Relaxed structures: Pnma IrSi(011) on Ima2 Ca2Ga2O5(010)

2 cells of IrSi(011) on 1 of Ca2Ga2O5(010), with [100] along [001]; the film is strained by +3.5% and −3.3% in the plane and +0.5% along its normal. The learned potential PET-MAD placed the film on the substrate, for up to three pairs of terminations. DFT then relaxed up to 6 Å on each side of the interface, with the rest of the substrate held and the rest of the film rigid, and the same atoms of each slab alone.

The interface (28 Ca, 28 Ga, 32 Ir, 70 O and 32 Si atoms), relaxed in r2SCAN+rVV10:
190
Lattice="5.3456 0 0 0 14.5744 0 0 0 44.8" pbc="T T F"
O 1.135 7.356 7.057
O 1.134 14.507 7.057
O 0.627 10.93 7.459
O 3.067 2.041 7.687
O 3.063 5.251 7.683
Ga 2.344 10.927 7.874
Ca 5.335 1.585 7.989
Ca 5.335 5.705 7.982
Ga 2.546 0.203 8.168
Ga 2.546 7.092 8.168
Ca 5.325 8.951 8.18
Ca 5.324 12.91 8.179
Ga 2.588 3.647 8.419
O 3.025 9.343 8.378
O 3.023 12.51 8.38
O 0.711 3.646 8.766
O 4.104 0.163 9.375
O 4.104 7.12 9.378
O 1.469 0.322 9.692
O 1.469 6.966 9.692
O 3.329 3.645 10.156
Ga 5.196 3.645 10.477
O 0.266 9.338 10.483
O 0.263 12.525 10.483
Ca 2.705 8.831 10.69
Ca 2.707 13.031 10.687
Ga 0.074 7.301 10.899
Ga 0.074 14.561 10.9
Ca 2.735 1.608 11.083
Ca 2.733 5.681 11.083
O 0.163 2.063 11.302
O 0.165 5.223 11.304
Ga 5.187 10.931 11.274
O 3.307 10.931 11.572
O 1.402 7.5 12.315
O 4.075 7.5 12.263
O 1.402 14.361 12.315
O 4.075 14.361 12.263
O 0.63 10.931 12.995
O 2.922 2.052 13.288
O 2.922 5.235 13.288
Ga 2.505 10.931 13.292
Ca 0.016 1.56 13.533
Ca 0.016 5.727 13.533
Ga 2.751 0 13.681
Ga 2.751 7.287 13.681
Ca 0.016 8.848 13.829
Ca 0.016 13.014 13.829
Ga 2.505 3.644 14.071
O 2.922 9.339 14.075
O 2.922 12.522 14.075
O 0.63 3.644 14.368
O 1.402 0.213 15.048
O 1.402 7.074 15.048
O 4.075 0.213 15.1
O 4.075 7.074 15.1
O 3.303 3.644 15.78
Ga 5.178 3.644 16.077
O 0.249 9.339 16.073
O 0.249 12.522 16.073
Ca 2.688 8.848 16.319
Ca 2.688 13.014 16.319
Ga 0.078 0 16.466
Ga 0.078 7.287 16.466
Ca 2.688 1.56 16.615
Ca 2.688 5.727 16.615
O 0.249 2.052 16.86
O 0.249 5.235 16.86
Ga 5.178 10.931 16.856
O 3.303 10.931 17.153
O 4.075 7.5 17.833
O 4.075 14.361 17.833
O 1.402 7.5 17.885
O 1.402 14.361 17.885
O 0.63 10.931 18.565
O 2.922 2.052 18.858
O 2.922 5.235 18.858
Ga 2.505 10.931 18.862
Ca 0.016 1.56 19.104
Ca 0.016 5.727 19.104
Ga 2.751 0 19.252
Ga 2.751 7.287 19.252
Ca 0.016 8.848 19.4
Ca 0.016 13.014 19.4
Ga 2.505 3.644 19.641
O 2.922 9.339 19.645
O 2.922 12.522 19.645
O 0.63 3.644 19.938
O 1.311 0.168 20.51
O 1.356 7.069 20.542
O 4.036 7.082 20.744
O 3.989 0.255 20.855
O 3.323 3.634 21.341
Ga 5.196 3.616 21.649
O 0.229 9.383 21.6
O 0.101 12.555 21.693
Ca 2.737 8.871 21.815
Ca 2.752 12.988 21.798
Ga 0.13 0.069 22.048
Ga 0.095 7.343 22.031
Ca 2.682 5.686 22.202
O 0.265 5.202 22.432
O 0.264 2.064 22.533
Ga 5.151 10.928 22.452
Ca 2.773 1.743 22.557
O 3.269 10.896 22.72
O 1.568 7.504 23.179
O 1.601 14.357 23.207
O 4.274 7.574 23.571
O 4.264 14.525 23.857
O 0.613 10.9 24.163
Ga 2.484 10.806 24.428
O 2.982 5.489 24.621
Ca 5.325 5.612 24.629
Ga 2.665 7.399 24.647
O 3.137 2.644 24.684
Ga 2.664 14.144 24.679
Ca 5.255 1.784 24.919
O 3.019 12.388 25.132
Ca 5.238 8.986 25.244
O 2.923 9.233 25.215
Ca 5.288 12.825 25.236
O 0.626 3.744 25.763
Ga 2.662 4.032 25.832
O 1.171 7.19 25.826
O 1.35 0.046 25.857
Si 1.3 0.011 27.545
Si 0.568 3.602 27.46
Si 1.29 7.164 27.492
Si 0.61 10.886 27.733
Ir 2.342 5.061 28.248
Ir 2.348 9.264 28.169
Ir 2.349 2.068 28.263
Ir 4.973 5.675 28.289
Ir 4.929 13.006 28.266
Ir 5.01 1.531 28.384
Ir 5.024 8.794 28.405
Ir 2.268 12.44 28.389
Si 3.288 7.216 29.041
Si 4.028 3.591 29.144
Si 3.929 10.866 29.106
Si 3.28 14.565 29.101
Si 1.312 1.672 30.295
Si 0.698 5.281 30.293
Si 1.38 8.939 30.261
Si 0.728 12.598 30.296
Ir 5.033 7.346 31.029
Ir 5.018 0.056 31.051
Ir 2.357 3.747 31.074
Ir 2.357 11.026 31.102
Ir 2.363 6.886 31.239
Ir 5.025 3.257 31.331
Ir 5.026 10.523 31.254
Ir 2.358 14.215 31.335
Si 3.323 1.712 32.093
Si 4.046 5.358 32.084
Si 3.335 8.948 32.08
Si 4.054 12.606 32.085
Si 1.367 3.324 33.194
Si 0.641 6.968 33.192
Si 1.367 10.611 33.194
Si 0.641 14.256 33.192
Ir 5.03 1.739 33.985
Ir 2.325 5.385 33.987
Ir 5.03 9.027 33.985
Ir 2.325 12.672 33.987
Ir 2.353 1.318 34.224
Ir 5.002 4.964 34.227
Ir 2.353 8.605 34.224
Ir 5.002 12.251 34.227
Si 3.368 3.363 35.044
Si 3.984 7.006 35.041
Si 3.368 10.65 35.044
Si 3.984 14.294 35.041
Si 0.68 1.38 36.161
Si 1.324 5.02 36.162
Si 0.68 8.667 36.161
Si 1.324 12.307 36.162
Ir 4.962 3.482 36.899
Ir 2.39 7.127 36.901
Ir 4.962 10.77 36.899
Ir 2.39 14.415 36.901
Ir 2.305 2.939 37.092
Ir 5.049 6.588 37.086
Ir 2.305 10.226 37.092
Ir 5.049 13.875 37.086
Si 4.053 1.393 37.705
Si 3.3 5.038 37.7
Si 4.053 8.681 37.705
Si 3.3 12.325 37.7

The strained slab of Pnma IrSi(011) alone (32 Ir and 32 Si atoms), relaxed in r2SCAN+rVV10:
64
Lattice="5.3456 0 0 0 14.5744 0 0 0 24" pbc="T T F"
Si 0.622 3.453 7.009
Si 1.322 7.096 7.01
Si 0.622 10.74 7.009
Si 1.322 14.383 7.01
Ir 2.35 1.886 7.533
Ir 4.94 5.53 7.533
Ir 2.35 9.173 7.533
Ir 4.94 12.817 7.533
Ir 5.02 1.378 7.711
Ir 2.27 5.021 7.712
Ir 5.02 8.665 7.711
Ir 2.27 12.309 7.712
Si 3.953 3.467 8.478
Si 3.337 7.111 8.477
Si 3.953 10.754 8.478
Si 3.337 14.398 8.477
Si 1.304 1.609 9.614
Si 0.638 5.252 9.615
Si 1.304 8.896 9.614
Si 0.638 12.539 9.615
Ir 4.99 0.035 10.431
Ir 2.297 3.677 10.431
Ir 4.99 7.322 10.431
Ir 2.297 10.964 10.431
Ir 4.969 3.215 10.666
Ir 2.319 6.857 10.665
Ir 4.969 10.502 10.666
Ir 2.319 14.145 10.665
Si 3.282 1.645 11.446
Si 4.006 5.288 11.448
Si 3.282 8.932 11.446
Si 4.006 12.576 11.448
Si 1.335 3.259 12.557
Si 0.609 6.904 12.555
Si 1.335 10.546 12.557
Si 0.609 14.191 12.555
Ir 4.998 1.674 13.348
Ir 4.998 8.962 13.348
Ir 2.292 5.32 13.35
Ir 2.292 12.607 13.35
Ir 2.321 1.253 13.587
Ir 4.97 4.899 13.59
Ir 2.321 8.54 13.587
Ir 4.97 12.186 13.59
Si 3.336 3.298 14.407
Si 3.951 6.941 14.405
Si 3.336 10.585 14.407
Si 3.951 14.229 14.405
Si 0.648 1.315 15.524
Si 1.292 4.955 15.526
Si 0.648 8.602 15.524
Si 1.292 12.242 15.526
Ir 4.929 3.417 16.262
Ir 2.358 7.062 16.264
Ir 4.929 10.705 16.262
Ir 2.358 14.35 16.264
Ir 5.017 6.523 16.45
Ir 5.017 13.81 16.45
Ir 2.273 2.874 16.455
Ir 2.273 10.161 16.455
Si 4.021 1.329 17.068
Si 3.268 4.973 17.063
Si 4.021 8.616 17.068
Si 3.268 12.26 17.063

The interface (28 Ca, 28 Ga, 32 Ir, 70 O and 32 Si atoms), relaxed in r2SCAN+rVV10:
190
Lattice="5.3456 0 0 0 14.5744 0 0 0 44.8" pbc="T T F"
O 4.321 14.499 7
O 0.966 7.349 7.066
O 0.661 10.903 7.387
O 2.605 2.127 7.614
O 2.974 5.313 7.702
Ca 0.232 1.568 7.853
Ga 2.335 10.752 7.888
Ca 5.219 5.728 8.031
Ga 3.002 0.343 8.141
Ga 2.431 7.142 8.145
Ca 5.245 8.951 8.18
Ca 5.266 12.844 8.182
O 2.944 9.092 8.283
Ga 2.473 3.733 8.461
O 3.184 12.1 8.633
O 0.593 3.687 8.774
O 1.438 0.03 9.12
O 4.076 7.094 9.494
O 4.079 0.369 9.692
O 1.45 6.929 9.714
O 3.296 3.6 10.157
Ga 5.17 3.606 10.491
O 0.281 9.372 10.461
O 0.256 12.562 10.529
Ca 2.694 8.796 10.716
Ca 2.703 12.98 10.655
Ga 0.06 7.274 10.909
Ga 0.077 14.538 10.925
Ca 2.679 1.587 11.104
Ca 2.76 5.681 11.09
O 0.342 2.029 11.263
Ga 5.182 10.939 11.286
O 0.127 5.17 11.351
O 3.311 10.913 11.599
O 1.402 7.5 12.329
O 4.075 7.5 12.276
O 1.402 14.361 12.329
O 4.075 14.361 12.276
O 0.63 10.931 13.008
O 2.922 2.052 13.301
O 2.922 5.235 13.301
Ga 2.505 10.931 13.306
Ca 0.016 1.56 13.547
Ca 0.016 5.727 13.547
Ga 2.751 0 13.695
Ga 2.751 7.287 13.695
Ca 0.016 8.848 13.843
Ca 0.016 13.014 13.843
Ga 2.505 3.644 14.084
O 2.922 9.339 14.088
O 2.922 12.522 14.088
O 0.63 3.644 14.382
O 1.402 0.213 15.061
O 4.075 0.213 15.114
O 1.402 7.074 15.061
O 4.075 7.074 15.114
O 3.303 3.644 15.793
Ga 5.178 3.644 16.091
O 0.249 9.339 16.086
O 0.249 12.522 16.086
Ca 2.688 8.848 16.332
Ca 2.688 13.014 16.332
Ga 0.078 0 16.48
Ga 0.078 7.287 16.48
Ca 2.688 1.56 16.628
Ca 2.688 5.727 16.628
O 0.249 2.052 16.873
O 0.249 5.235 16.873
Ga 5.178 10.931 16.869
O 3.303 10.931 17.167
O 4.075 7.5 17.846
O 4.075 14.361 17.846
O 1.402 7.5 17.899
O 1.402 14.361 17.899
O 0.63 10.931 18.578
O 2.922 2.052 18.871
O 2.922 5.235 18.871
Ga 2.505 10.931 18.876
Ca 0.016 1.56 19.117
Ca 0.016 5.727 19.117
Ga 2.751 0 19.265
Ga 2.751 7.287 19.265
Ca 0.016 8.848 19.413
Ca 0.016 13.014 19.413
Ga 2.505 3.644 19.654
O 2.922 9.339 19.658
O 2.922 12.522 19.658
O 0.63 3.644 19.952
O 4.145 0.207 20.59
O 4.174 7.109 20.557
O 1.46 0.222 20.714
O 1.504 7.032 20.79
O 3.3 3.647 21.356
Ga 5.163 3.659 21.64
O 0.277 12.475 21.628
O 0.293 9.267 21.713
Ca 2.69 8.834 21.825
Ca 2.653 13 21.857
Ga 0.035 7.219 22.025
Ga 0.062 14.558 22.044
Ca 2.66 1.616 22.26
Ga 5.192 10.895 22.424
O 0.23 2.088 22.451
O 0.234 5.229 22.488
Ca 2.62 5.534 22.515
O 3.319 10.926 22.655
O 3.92 7.377 23.214
O 3.932 14.429 23.184
O 1.226 14.288 23.629
O 1.263 7.368 23.992
O 0.67 10.905 24.116
Ga 2.545 11.025 24.371
O 3.08 4.642 24.571
Ca 0.151 1.704 24.678
O 2.524 1.814 24.667
Ga 2.894 7.674 24.738
Ga 2.841 14.494 24.696
Ca 5.24 5.496 24.774
O 3.071 9.477 25.136
O 2.904 12.625 25.11
Ca 0.06 12.868 25.123
Ca 0.152 9.034 25.311
O 4.374 0.132 25.883
Ga 2.631 3.36 25.854
O 0.594 3.623 25.866
O 4.219 7.189 25.916
Si 5.309 3.707 27.447
Si 4.49 0.151 27.543
Si 4.45 7.304 27.583
Si 5.184 11.046 27.755
Ir 3.436 2.322 28.104
Ir 3.447 9.429 28.228
Ir 0.877 5.822 28.286
Ir 0.78 8.917 28.339
Ir 0.868 13.159 28.287
Ir 3.554 5.226 28.387
Ir 0.734 1.654 28.5
Ir 3.527 12.611 28.454
Si 2.524 0.2 29.085
Si 2.512 7.363 29.143
Si 1.851 11.015 29.143
Si 1.792 3.764 29.176
Si 4.467 1.843 30.31
Si 5.093 5.484 30.3
Si 4.452 9.119 30.297
Si 5.105 12.765 30.324
Ir 0.788 0.232 31.103
Ir 3.46 3.906 31.116
Ir 0.78 7.535 31.081
Ir 3.448 11.206 31.132
Ir 0.78 10.713 31.31
Ir 3.453 14.388 31.312
Ir 0.797 3.442 31.359
Ir 3.447 7.106 31.364
Si 2.483 1.862 32.126
Si 1.762 5.53 32.115
Si 2.469 9.164 32.123
Si 1.762 12.796 32.116
Si 4.438 3.466 33.22
Si 5.164 7.108 33.222
Si 4.438 10.753 33.22
Si 5.164 14.396 33.222
Ir 0.776 1.882 34.016
Ir 3.481 5.524 34.013
Ir 0.776 9.169 34.016
Ir 3.481 12.811 34.013
Ir 3.453 1.461 34.256
Ir 0.805 5.102 34.252
Ir 3.453 8.748 34.256
Ir 0.805 12.39 34.252
Si 2.435 3.503 35.07
Si 1.819 7.147 35.073
Si 2.435 10.791 35.07
Si 1.819 14.434 35.073
Si 5.121 1.517 36.191
Si 4.478 5.164 36.19
Si 5.121 8.805 36.191
Si 4.478 12.451 36.19
Ir 0.842 3.624 36.929
Ir 3.413 7.267 36.928
Ir 0.842 10.912 36.929
Ir 3.413 14.554 36.928
Ir 3.501 3.085 37.115
Ir 0.756 6.723 37.121
Ir 3.501 10.372 37.115
Ir 0.756 14.01 37.121
Si 1.751 1.535 37.729
Si 2.505 5.178 37.734
Si 1.751 8.822 37.729
Si 2.505 12.465 37.734

The interface (28 Ca, 28 Ga, 32 Ir, 70 O and 32 Si atoms), relaxed in r2SCAN+rVV10:
190
Lattice="5.3456 0 0 0 14.5744 0 0 0 44.8" pbc="T T F"
O 4.294 7.371 7.01
O 4.292 14.496 7.01
O 0.68 10.931 7.405
O 2.547 2.04 7.683
O 2.545 5.252 7.682
Ca 0.135 1.558 7.887
Ca 0.135 5.734 7.888
Ga 2.343 10.93 7.994
Ga 2.946 0.212 8.186
Ga 2.948 7.081 8.187
Ca 5.263 8.989 8.195
Ca 5.263 12.876 8.192
Ga 2.386 3.646 8.501
O 3.023 9.388 8.552
O 3.023 12.471 8.552
O 0.476 3.645 8.777
O 1.366 0.091 9.262
O 1.368 7.196 9.267
O 4.041 0.398 9.709
O 4.044 6.891 9.709
O 3.253 3.644 10.191
Ga 5.131 3.643 10.503
O 0.219 9.327 10.52
O 0.214 12.536 10.519
Ca 2.695 8.833 10.736
Ca 2.697 13.03 10.734
Ga 0.078 7.297 10.897
Ga 0.078 14.568 10.896
Ca 2.647 1.607 11.095
Ca 2.647 5.682 11.094
O 0.302 2.079 11.303
O 0.3 5.208 11.305
Ga 5.162 10.932 11.294
O 3.288 10.931 11.59
O 1.402 7.5 12.322
O 4.075 7.5 12.269
O 1.402 14.361 12.322
O 4.075 14.361 12.269
O 0.63 10.931 13.001
O 2.922 2.052 13.295
O 2.922 5.235 13.295
Ga 2.505 10.931 13.299
Ca 0.016 1.56 13.54
Ca 0.016 5.727 13.54
Ga 2.751 0 13.688
Ga 2.751 7.287 13.688
Ca 0.016 8.848 13.836
Ca 0.016 13.014 13.836
Ga 2.505 3.644 14.077
O 2.922 9.339 14.082
O 2.922 12.522 14.082
O 0.63 3.644 14.375
O 1.402 0.213 15.054
O 4.075 0.213 15.107
O 1.402 7.074 15.054
O 4.075 7.074 15.107
O 3.303 3.644 15.787
Ga 5.178 3.644 16.084
O 0.249 9.339 16.08
O 0.249 12.522 16.08
Ca 2.688 8.848 16.325
Ca 2.688 13.014 16.325
Ga 0.078 0 16.473
Ga 0.078 7.287 16.473
Ca 2.688 1.56 16.621
Ca 2.688 5.727 16.621
O 0.249 2.052 16.867
O 0.249 5.235 16.867
Ga 5.178 10.931 16.863
O 3.303 10.931 17.16
O 4.075 7.5 17.839
O 4.075 14.361 17.839
O 1.402 7.5 17.892
O 1.402 14.361 17.892
O 0.63 10.931 18.572
O 2.922 2.052 18.865
O 2.922 5.235 18.865
Ga 2.505 10.931 18.869
Ca 0.016 1.56 19.11
Ca 0.016 5.727 19.11
Ga 2.751 0 19.258
Ga 2.751 7.287 19.258
Ca 0.016 8.848 19.406
Ca 0.016 13.014 19.406
Ga 2.505 3.644 19.648
O 2.922 9.339 19.652
O 2.922 12.522 19.652
O 0.63 3.644 19.945
O 4.144 0.207 20.584
O 4.174 7.11 20.55
O 1.459 0.222 20.708
O 1.503 7.033 20.782
O 3.3 3.647 21.35
Ga 5.162 3.66 21.633
O 0.276 12.475 21.622
O 0.292 9.268 21.706
Ca 2.689 8.834 21.818
Ca 2.652 13 21.85
Ga 0.034 7.219 22.018
Ga 0.061 14.558 22.037
Ca 2.659 1.617 22.253
O 0.229 2.088 22.444
Ga 5.19 10.895 22.418
O 0.233 5.229 22.481
Ca 2.619 5.534 22.508
O 3.317 10.926 22.649
O 3.918 7.377 23.206
O 3.93 14.431 23.179
O 1.224 14.288 23.623
O 1.261 7.369 23.985
O 0.667 10.906 24.11
Ga 2.543 11.025 24.364
O 3.076 4.645 24.566
Ca 0.148 1.705 24.671
O 2.521 1.816 24.66
Ga 2.892 7.675 24.73
Ga 2.838 14.496 24.689
Ca 5.237 5.497 24.768
O 3.066 9.477 25.13
O 2.904 12.626 25.102
Ca 0.054 12.87 25.114
Ca 0.152 9.035 25.307
Ga 2.627 3.362 25.848
O 4.37 0.134 25.877
O 0.589 3.623 25.86
O 4.217 7.191 25.91
Si 5.303 3.709 27.44
Si 4.484 0.153 27.537
Si 4.444 7.306 27.576
Si 5.177 11.048 27.749
Ir 3.43 2.324 28.098
Ir 3.441 9.43 28.222
Ir 0.871 5.824 28.28
Ir 0.774 8.919 28.334
Ir 0.861 13.161 28.281
Ir 3.548 5.227 28.378
Ir 3.52 12.613 28.448
Ir 0.727 1.656 28.496
Si 2.518 0.202 29.079
Si 2.506 7.363 29.138
Si 1.845 11.017 29.136
Si 1.786 3.766 29.17
Si 4.46 1.844 30.305
Si 5.084 5.486 30.292
Si 4.444 9.121 30.291
Si 5.098 12.767 30.318
Ir 0.781 0.233 31.097
Ir 3.453 3.908 31.11
Ir 0.772 7.536 31.075
Ir 3.44 11.208 31.127
Ir 0.772 10.715 31.303
Ir 3.445 14.39 31.306
Ir 0.79 3.443 31.352
Ir 3.44 7.109 31.359
Si 2.475 1.864 32.12
Si 1.754 5.532 32.109
Si 2.461 9.167 32.117
Si 1.754 12.797 32.109
Si 4.431 3.467 33.214
Si 5.157 7.11 33.216
Si 4.431 10.755 33.214
Si 5.157 14.397 33.216
Ir 0.769 1.884 34.009
Ir 3.474 5.525 34.007
Ir 0.769 9.171 34.009
Ir 3.474 12.812 34.007
Ir 3.446 1.463 34.25
Ir 0.797 5.104 34.246
Ir 3.446 8.75 34.25
Ir 0.797 12.391 34.246
Si 2.428 3.505 35.064
Si 1.812 7.149 35.066
Si 2.428 10.792 35.064
Si 1.812 14.436 35.066
Si 5.114 1.519 36.185
Si 4.47 5.166 36.184
Si 5.114 8.806 36.185
Si 4.47 12.453 36.184
Ir 0.835 3.626 36.923
Ir 3.406 7.268 36.922
Ir 0.835 10.913 36.923
Ir 3.406 14.556 36.922
Ir 3.494 3.087 37.109
Ir 0.749 6.725 37.114
Ir 3.494 10.374 37.109
Ir 0.749 14.012 37.114
Si 1.744 1.537 37.722
Si 2.498 5.179 37.728
Si 1.744 8.824 37.722
Si 2.498 12.467 37.728
